Relaxed structures from a DFT study of Mn on Sc's site at the superlattice intrinsic stacking fault on (111) in Al3Sc (Pm-3m)

They can include metastable forms and reference structures, such as a clean host or a free molecule. Learned potentials proposed many of the starting structures, and made any amorphous part.

A guest at one site (Al90MnSc29, net moment 3.7 μB), relaxed in r2SCAN:
120
Lattice="8.6692 -5.0052 0 0 10.0104 0 -2.8897 -1.6684 23.5511" pbc="T T T"
Sc 5.782 -3.334 1.219
Al 1.447 -0.83 1.217
Al 4.337 -0.83 1.215
Al 7.226 -0.83 1.216
Al 0.002 1.672 1.217
Sc 2.892 1.672 1.216
Al 5.782 1.672 1.215
Al 1.447 4.175 1.215
Al 4.337 4.175 1.215
Al 7.227 4.175 1.214
Sc 0.001 6.678 1.219
Al 2.892 6.677 1.216
Al 7.229 -4.168 3.583
Sc 2.892 -1.666 3.576
Al 5.781 -1.663 3.583
Al 1.448 0.838 3.579
Al 4.338 0.837 3.58
Al 7.226 0.839 3.582
Sc 0.001 3.342 3.576
Al 2.892 3.342 3.58
Sc 5.783 3.341 3.575
Al 1.448 5.842 3.583
Al 4.337 5.842 3.582
Al 0.003 8.349 3.583
Al 4.336 -2.499 5.949
Al 7.228 -2.496 5.948
Al 2.892 0 5.938
Al 1.444 2.509 5.938
Al 4.342 2.51 5.937
Al 7.227 2.51 5.949
Al 0.001 5.009 5.949
Al 5.784 5.008 5.949
Al 1.45 7.512 5.948
Sc 0.007 0.006 5.954
Sc 5.778 0.007 5.954
Sc 2.892 5.005 5.954
Sc 5.785 -3.331 8.329
Al 1.463 -0.831 8.298
Al 4.325 -0.833 8.301
Al 7.222 -0.824 8.296
Al 0.009 1.687 8.298
Sc 2.895 1.674 8.294
Al 5.78 1.687 8.298
Al 1.439 4.165 8.301
Al 4.349 4.166 8.298
Al 7.236 4.18 8.298
Sc 0.005 6.68 8.329
Al 2.895 6.67 8.296
Al 7.336 -4.192 10.654
Sc 2.893 -1.717 10.653
Al 5.749 -1.557 10.654
Al 1.455 0.843 10.696
Al 4.331 0.842 10.694
Al 7.119 0.814 10.655
Al 2.892 3.334 10.694
Sc -0.043 3.368 10.653
Sc 5.829 3.368 10.652
Al 1.524 5.761 10.654
Al 4.262 5.762 10.655
Al 0.036 8.453 10.654
Al 2.893 -3.464 12.985
Sc 5.781 -3.333 12.951
Al -1.33 -0.765 12.984
Al 1.434 -0.747 12.987
Al 4.351 -0.748 12.986
Al 0.067 1.62 12.987
Al 5.72 1.619 12.988
Al 1.525 4.146 12.986
Al 4.259 4.148 12.988
Al -1.555 4.241 12.985
Sc 0.002 6.677 12.951
Mn 2.895 1.674 13.052
Al 4.345 -4.18 15.31
Al 0.017 -1.666 15.312
Sc 2.89 -1.698 15.327
Al 5.765 -1.666 15.312
Al -1.437 0.852 15.312
Al 1.475 0.854 15.288
Al 4.308 0.854 15.291
Al 2.891 3.308 15.291
Sc -0.028 3.356 15.327
Sc 5.809 3.357 15.329
Al 1.438 5.83 15.312
Al -1.45 5.858 15.31
Al 5.783 -4.998 17.679
Al 1.445 -2.502 17.679
Al 4.34 -2.502 17.678
Sc 0.005 0.006 17.661
Al 2.892 0.007 17.665
Sc 5.78 0.006 17.661
Al -1.446 2.506 17.679
Al 1.45 2.505 17.665
Al 4.334 2.505 17.666
Al 0.001 5.013 17.678
Sc 2.892 5.007 17.661
Al -1.439 7.511 17.679
Al 2.893 -3.334 20.04
Sc 5.783 -3.332 20.042
Al -1.441 -0.829 20.041
Al 1.447 -0.829 20.038
Al 4.338 -0.829 20.039
Al 0.003 1.672 20.038
Sc 2.893 1.673 20.03
Al 5.783 1.672 20.038
Al -1.443 4.177 20.04
Al 1.449 4.176 20.039
Al 4.337 4.176 20.038
Sc 0.003 6.679 20.042
Al 4.337 -4.167 22.404
Al 0.004 -1.664 22.402
Sc 2.894 -1.664 22.404
Al 5.783 -1.663 22.403
Al -1.441 0.839 22.402
Al 1.448 0.839 22.401
Al 4.339 0.839 22.401
Sc 0.003 3.342 22.404
Al 2.893 3.342 22.401
Sc 5.783 3.342 22.404
Al -1.442 5.844 22.404
Al 1.449 5.843 22.403

A guest at one site (Al90MnSc29, net moment 3.4 μB), relaxed in r2SCAN:
120
Lattice="8.6692 -5.0052 0 0 10.0104 0 -2.8897 -1.6684 23.5511" pbc="T T T"
Sc 5.781 -3.332 1.217
Al 1.447 -0.83 1.214
Al 4.336 -0.83 1.215
Al 7.227 -0.83 1.216
Al 0.002 1.674 1.214
Sc 2.891 1.673 1.217
Al 5.781 1.672 1.216
Al 1.446 4.176 1.215
Al 4.335 4.176 1.216
Al 7.226 4.176 1.212
Sc 0.002 6.678 1.217
Al 2.892 6.679 1.216
Al 7.227 -4.167 3.58
Sc 2.891 -1.664 3.579
Al 5.781 -1.662 3.58
Al 1.446 0.838 3.578
Al 4.338 0.838 3.58
Al 7.225 0.838 3.579
Sc 0.001 3.341 3.579
Al 2.891 3.343 3.58
Sc 5.781 3.341 3.577
Al 1.448 5.843 3.58
Al 4.335 5.844 3.579
Al 0.002 8.348 3.58
Al 4.335 -2.496 5.946
Al 7.228 -2.497 5.944
Al 2.892 0.002 5.946
Al 1.445 2.508 5.946
Al 4.34 2.509 5.941
Al 7.224 2.509 5.942
Al 0.002 5.008 5.946
Al 5.781 5.007 5.942
Al 1.449 7.513 5.944
Sc 0.003 0.005 5.955
Sc 5.781 0.004 5.954
Sc 2.891 5.01 5.954
Sc 5.784 -3.331 8.306
Al 1.455 -0.834 8.307
Al 4.329 -0.831 8.31
Al 7.237 -0.831 8.307
Al 0.002 1.682 8.307
Sc 2.895 1.675 8.305
Al 5.783 1.681 8.294
Al 1.442 4.17 8.31
Al 4.345 4.173 8.294
Al 7.222 4.173 8.298
Sc 0.004 6.68 8.306
Al 2.896 6.688 8.307
Al 7.295 -4.213 10.641
Al 5.782 -1.565 10.643
Al 1.364 0.791 10.643
Al 4.411 0.803 10.64
Al 7.154 0.803 10.642
Al 2.898 3.423 10.64
Al 1.532 5.795 10.643
Al 4.269 5.799 10.642
Al -0.004 8.429 10.641
Sc 2.893 -1.663 10.69
Sc 0.003 3.342 10.69
Sc 5.782 3.342 10.656
Sc 2.855 1.652 12.949
Al 2.918 -3.436 13.003
Sc 5.781 -3.29 12.951
Al -1.449 -0.833 13.036
Al 1.345 -0.798 13.002
Al 4.413 -0.756 13.001
Al -0.022 1.569 13.002
Al 5.782 1.681 13.037
Al 1.549 4.205 13.001
Al 4.344 4.172 13.037
Al -1.52 4.25 13.003
Sc 0.038 6.657 12.951
Al 4.377 -4.212 15.325
Al -0.06 -1.677 15.328
Sc 2.89 -1.665 15.313
Al 5.78 -1.67 15.327
Al -1.485 0.792 15.328
Al 1.452 0.842 15.325
Al 4.355 0.897 15.327
Sc 0 3.34 15.313
Al 2.951 3.329 15.327
Al 1.441 5.846 15.327
Al -1.462 5.902 15.325
Mn 5.781 3.341 15.426
Al 5.782 -5.022 17.649
Al 4.357 2.519 17.65
Al -1.461 7.524 17.649
Al 1.435 -2.495 17.671
Al 4.341 -2.51 17.669
Sc 0.023 0.017 17.672
Al 2.901 0.014 17.67
Sc 5.782 -0.018 17.672
Al -1.446 2.495 17.671
Al 1.46 2.511 17.67
Al -0.007 5.02 17.669
Sc 2.872 5.022 17.672
Al 2.892 -3.332 20.037
Sc 5.782 -3.333 20.039
Al -1.443 -0.829 20.028
Al 1.447 -0.828 20.037
Al 4.337 -0.83 20.038
Al 0.004 1.673 20.037
Sc 2.895 1.675 20.039
Al 5.783 1.674 20.027
Al -1.442 4.176 20.037
Al 1.447 4.176 20.038
Al 4.338 4.176 20.027
Sc 0.002 6.68 20.039
Al 4.339 -4.166 22.404
Al 0.003 -1.663 22.402
Sc 2.893 -1.663 22.4
Al 5.783 -1.663 22.403
Al -1.442 0.839 22.402
Al 1.447 0.839 22.404
Al 4.339 0.839 22.402
Sc 0.004 3.342 22.4
Al 2.893 3.343 22.402
Sc 5.783 3.342 22.388
Al -1.441 5.846 22.404
Al 1.448 5.845 22.403

A guest at one site (Al90MnSc29, net moment 3.7 μB), relaxed in r2SCAN:
120
Lattice="8.6692 -5.0052 0 0 10.0104 0 -2.8897 -1.6684 23.5511" pbc="T T T"
Sc 5.783 -3.332 1.205
Al 1.449 -0.829 1.204
Al 4.338 -0.829 1.203
Al 7.227 -0.829 1.207
Al 0.004 1.673 1.204
Sc 2.894 1.673 1.188
Al 5.783 1.673 1.204
Al 1.449 4.176 1.203
Al 4.339 4.176 1.204
Al 7.228 4.176 1.205
Sc 0.003 6.678 1.205
Al 2.893 6.678 1.207
Al 7.23 -4.168 3.568
Sc 2.893 -1.664 3.567
Al 5.783 -1.661 3.569
Al 1.447 0.838 3.563
Al 4.34 0.838 3.566
Al 7.227 0.838 3.568
Sc 0.003 3.342 3.567
Al 2.893 3.344 3.566
Sc 5.784 3.342 3.567
Al 1.451 5.843 3.569
Al 4.337 5.843 3.568
Al 0.003 8.349 3.568
Al 4.337 -2.497 5.931
Al 7.23 -2.496 5.929
Sc 0.004 0.005 5.941
Al 2.894 0.003 5.93
Sc 5.783 0.005 5.945
Al 1.448 2.509 5.93
Al 4.34 2.508 5.929
Al 7.227 2.508 5.931
Al 0.004 5.008 5.931
Sc 2.893 5.01 5.945
Al 5.783 5.009 5.931
Al 1.451 7.513 5.929
Sc 5.786 -3.33 8.291
Al 1.458 -0.832 8.288
Al 4.332 -0.833 8.292
Al 7.237 -0.832 8.29
Al 0.006 1.682 8.288
Sc 2.896 1.675 8.291
Al 5.785 1.682 8.289
Al 1.443 4.172 8.292
Al 4.347 4.173 8.289
Al 7.223 4.173 8.29
Sc 0.007 6.68 8.291
Al 2.896 6.688 8.29
Al 7.298 -4.207 10.634
Al 5.783 -1.583 10.636
Al 1.38 0.799 10.634
Al 4.408 0.799 10.636
Al 7.16 0.8 10.637
Al 2.894 3.422 10.636
Al 1.518 5.804 10.636
Al 4.27 5.805 10.637
Al 0.003 8.428 10.634
Sc 2.892 -1.661 10.657
Sc 0.005 3.339 10.657
Sc 5.787 3.344 10.657
Al 2.894 -3.417 12.986
Sc 5.786 -3.334 12.971
Al -1.364 -0.785 12.994
Al 1.37 -0.783 12.995
Al 4.411 -0.787 12.984
Al 0.005 1.582 12.995
Al 5.784 1.59 12.986
Sc 2.891 1.672 12.969
Al -1.514 4.219 12.986
Al 1.521 4.217 12.984
Al 4.267 4.218 12.986
Sc 0.004 6.682 12.971
Al 4.357 -4.168 15.334
Sc 2.912 -1.677 15.312
Al 5.792 -1.68 15.337
Al 4.317 0.837 15.336
Al 2.881 3.325 15.336
Sc 5.76 3.328 15.311
Sc 0.001 3.364 15.312
Al -1.433 5.861 15.334
Al 1.439 5.86 15.337
Al 0.002 -1.638 15.373
Al -1.419 0.825 15.373
Al 1.426 0.826 15.369
Al 5.837 -5.001 17.678
Al 1.423 -2.452 17.679
Al 4.34 -2.498 17.678
Mn 0.004 0.005 17.669
Al 2.84 0.004 17.678
Sc 5.784 0.005 17.667
Al -1.414 2.462 17.679
Al 1.421 2.462 17.678
Al 4.336 2.506 17.679
Al 0.004 5.012 17.678
Sc 2.894 5.01 17.667
Al -1.415 7.559 17.678
Al 2.884 -3.325 20.024
Sc 5.76 -3.318 20.043
Al -1.414 -0.814 19.986
Al 1.422 -0.813 19.986
Al 4.328 -0.824 20.025
Al 0.005 1.642 19.986
Sc 2.917 1.687 20.043
Al 5.794 1.68 20.024
Al -1.44 4.164 20.024
Al 1.448 4.164 20.025
Al 4.349 4.182 20.024
Sc 0.004 6.652 20.043
Al 4.338 -4.166 22.394
Al 0.005 -1.662 22.378
Sc 2.892 -1.661 22.388
Al 5.784 -1.662 22.392
Al -1.44 0.839 22.378
Al 1.45 0.84 22.38
Al 4.34 0.84 22.393
Sc 0.005 3.339 22.388
Al 2.895 3.342 22.393
Sc 5.787 3.344 22.387
Al -1.441 5.844 22.394
Al 1.45 5.844 22.392

A guest at one site (Al90MnSc29, net moment 3.5 μB), relaxed in r2SCAN:
120
Lattice="8.6692 -5.0052 0 0 10.0104 0 -2.8897 -1.6684 23.5511" pbc="T T T"
Sc 5.787 -3.337 1.201
Al 1.453 -0.831 1.206
Al 4.341 -0.832 1.204
Al 7.232 -0.832 1.205
Al 0.008 1.671 1.206
Sc 2.899 1.673 1.2
Al 5.787 1.672 1.189
Al 1.451 4.173 1.204
Al 4.342 4.174 1.189
Al 7.231 4.174 1.188
Sc 0.005 6.678 1.202
Al 2.897 6.677 1.205
Sc 5.787 3.34 3.545
Al 7.234 -4.169 3.567
Sc 2.897 -1.666 3.564
Al 5.787 -1.664 3.57
Al 1.452 0.837 3.569
Al 4.344 0.836 3.567
Al 7.231 0.837 3.567
Sc 0.007 3.34 3.564
Al 2.897 3.342 3.567
Al 1.453 5.841 3.57
Al 4.341 5.842 3.567
Al 0.007 8.348 3.567
Al 4.342 -2.499 5.931
Al 7.233 -2.499 5.93
Sc 0.008 0.003 5.945
Al 2.897 0.001 5.93
Sc 5.787 0.003 5.944
Al 1.451 2.507 5.93
Al 4.343 2.506 5.925
Al 7.231 2.507 5.928
Al 0.008 5.007 5.931
Sc 2.897 5.008 5.944
Al 5.787 5.007 5.928
Al 1.453 7.512 5.93
Sc 5.789 -3.333 8.296
Al 1.461 -0.834 8.287
Al 4.336 -0.835 8.289
Al 7.24 -0.834 8.287
Al 0.009 1.681 8.287
Sc 2.9 1.673 8.291
Al 5.789 1.681 8.287
Al 1.446 4.171 8.289
Al 4.351 4.171 8.287
Al 7.225 4.17 8.289
Sc 0.009 6.678 8.296
Al 2.899 6.686 8.287
Al 7.305 -4.209 10.636
Al 5.784 -1.582 10.637
Al 1.387 0.8 10.638
Al 4.407 0.799 10.637
Al 7.159 0.797 10.637
Al 2.896 3.416 10.637
Al 1.524 5.799 10.637
Al 4.271 5.799 10.637
Al 0.008 8.429 10.636
Sc 2.898 -1.667 10.653
Sc 0.007 3.341 10.653
Sc 5.788 3.341 10.652
Al 2.897 -3.415 12.986
Sc 5.786 -3.335 12.966
Al -1.369 -0.792 12.983
Al 1.382 -0.79 12.987
Al 4.41 -0.791 12.986
Al 0.008 1.59 12.987
Al 5.786 1.591 12.987
Sc 2.896 1.671 12.988
Al -1.508 4.215 12.986
Al 1.521 4.213 12.986
Al 4.271 4.213 12.987
Sc 0.006 6.676 12.966
Al 4.349 -4.164 15.328
Al 0.004 -1.675 15.331
Sc 2.894 -1.664 15.331
Al 5.785 -1.675 15.331
Al -1.448 0.84 15.331
Al 1.46 0.842 15.346
Al 4.331 0.841 15.348
Sc 0.007 3.337 15.331
Al 2.895 3.329 15.348
Sc 5.782 3.337 15.331
Al -1.431 5.846 15.328
Al 1.442 5.846 15.331
Al 5.776 -5.007 17.692
Al 1.451 -2.489 17.694
Al 4.343 -2.488 17.692
Sc -0.018 -0.011 17.664
Al 2.897 0.034 17.731
Sc 5.812 -0.011 17.665
Al -1.429 2.499 17.694
Al 1.479 2.49 17.731
Al 4.314 2.49 17.732
Al 0.018 5.003 17.692
Sc 2.897 5.037 17.665
Al -1.447 7.504 17.692
Al 2.898 -3.336 20.038
Sc 5.788 -3.333 20.043
Al -1.436 -0.83 20.039
Al 1.478 -0.783 20.038
Al 4.317 -0.784 20.04
Al 0.062 1.67 20.038
Mn 2.897 1.672 20.035
Al 5.734 1.669 20.039
Al 1.481 4.129 20.04
Al 4.313 4.13 20.039
Al -1.439 4.176 20.038
Sc 0.009 6.677 20.043
Al 1.479 0.853 22.347
Al 4.317 0.854 22.347
Al 2.899 3.31 22.347
Al 4.342 -4.179 22.388
Al 0.018 -1.657 22.387
Sc 2.898 -1.692 22.4
Al 5.777 -1.656 22.387
Al -1.425 0.842 22.387
Sc -0.015 3.354 22.4
Sc 5.812 3.354 22.401
Al -1.447 5.848 22.388
Al 1.456 5.83 22.387

A guest at one site (Al90MnSc29, net moment 3.6 μB), relaxed in r2SCAN:
120
Lattice="8.6692 -5.0052 0 0 10.0104 0 -2.8897 -1.6684 23.5511" pbc="T T T"
Sc 5.754 -3.322 1.214
Al 1.418 -0.817 1.162
Al 4.322 -0.828 1.199
Al 7.224 -0.845 1.2
Al -0.001 1.641 1.162
Sc 2.91 1.683 1.216
Al 5.787 1.677 1.2
Al 1.442 4.162 1.199
Al 4.343 4.178 1.2
Al 7.248 4.188 1.16
Sc -0.003 6.649 1.214
Al 2.877 6.684 1.2
Al 7.224 -4.17 3.554
Sc 2.885 -1.664 3.561
Al 5.777 -1.664 3.568
Al 1.441 0.835 3.553
Al 4.336 0.835 3.569
Al 7.22 0.835 3.567
Sc -0.002 3.336 3.561
Al 2.888 3.342 3.569
Sc 5.78 3.34 3.56
Al 1.445 5.84 3.568
Al 4.331 5.84 3.567
Al -0.002 8.346 3.554
Al 4.331 -2.499 5.931
Al 7.224 -2.499 5.928
Sc -0.001 0.002 5.925
Al 2.889 0 5.929
Sc 5.778 0.001 5.941
Al 1.442 2.506 5.929
Al 4.337 2.507 5.93
Al 7.221 2.506 5.928
Al -0.002 5.005 5.931
Sc 2.888 5.008 5.941
Al 5.778 5.005 5.928
Al 1.445 7.511 5.928
Sc 5.78 -3.333 8.292
Al 1.452 -0.836 8.283
Al 4.326 -0.836 8.289
Al 7.232 -0.835 8.286
Al 0 1.68 8.283
Sc 2.89 1.672 8.294
Al 5.779 1.68 8.285
Al 1.436 4.169 8.289
Al 4.342 4.17 8.285
Al 7.215 4.169 8.284
Sc 0 6.677 8.292
Al 2.89 6.686 8.286
Al 7.293 -4.211 10.63
Al 5.777 -1.584 10.631
Al 1.371 0.795 10.632
Al 4.405 0.795 10.631
Al 7.152 0.796 10.632
Al 2.888 3.422 10.631
Al 1.514 5.8 10.631
Al 4.262 5.801 10.632
Al -0.003 8.426 10.63
Sc 2.887 -1.666 10.656
Sc -0.002 3.338 10.656
Sc 5.779 3.339 10.65
Al 2.89 -3.419 12.984
Sc 5.777 -3.334 12.961
Al -1.383 -0.795 12.987
Al 1.369 -0.792 12.985
Al 4.403 -0.79 12.983
Al -0.004 1.587 12.985
Al 5.778 1.594 12.987
Sc 2.885 1.669 12.959
Al -1.519 4.216 12.984
Al 1.515 4.213 12.983
Al 4.267 4.211 12.987
Sc -0.001 6.674 12.961
Al 4.34 -4.166 15.329
Al -0.005 -1.677 15.331
Sc 2.885 -1.668 15.325
Al 5.775 -1.675 15.327
Al -1.458 0.838 15.331
Al 1.448 0.839 15.325
Al 4.323 0.84 15.331
Sc -0.005 3.337 15.325
Al 2.887 3.329 15.331
Sc 5.774 3.337 15.35
Al -1.44 5.846 15.329
Al 1.434 5.844 15.327
Al 5.777 -5.003 17.702
Al 1.44 -2.501 17.687
Al 4.333 -2.502 17.686
Sc -0.004 0.001 17.678
Al 2.887 0.003 17.685
Sc 5.777 0.005 17.677
Al -1.449 2.503 17.687
Al 1.443 2.504 17.685
Al 4.332 2.504 17.703
Al -0.003 5.008 17.686
Sc 2.89 5.005 17.677
Al -1.447 7.51 17.702
Sc 5.778 -3.307 20.043
Sc 2.864 1.657 20.041
Sc 0.022 6.662 20.043
Al 2.899 -3.345 20.052
Al -1.474 -0.848 20.094
Al 1.429 -0.836 20.052
Al 4.335 -0.819 20.054
Al -0.012 1.66 20.052
Al 5.777 1.701 20.092
Al -1.45 4.188 20.052
Al 1.455 4.168 20.054
Al 4.359 4.158 20.092
Al 4.36 -4.215 22.403
Al -0.054 -1.667 22.403
Sc 2.889 -1.667 22.4
Al 5.778 -1.665 22.401
Al -1.473 0.792 22.403
Al 1.443 0.836 22.402
Al 4.36 0.882 22.401
Sc -0.002 3.34 22.4
Al 2.941 3.34 22.401
Mn 5.779 3.339 22.405
Al 1.444 5.841 22.401
Al -1.473 5.888 22.403
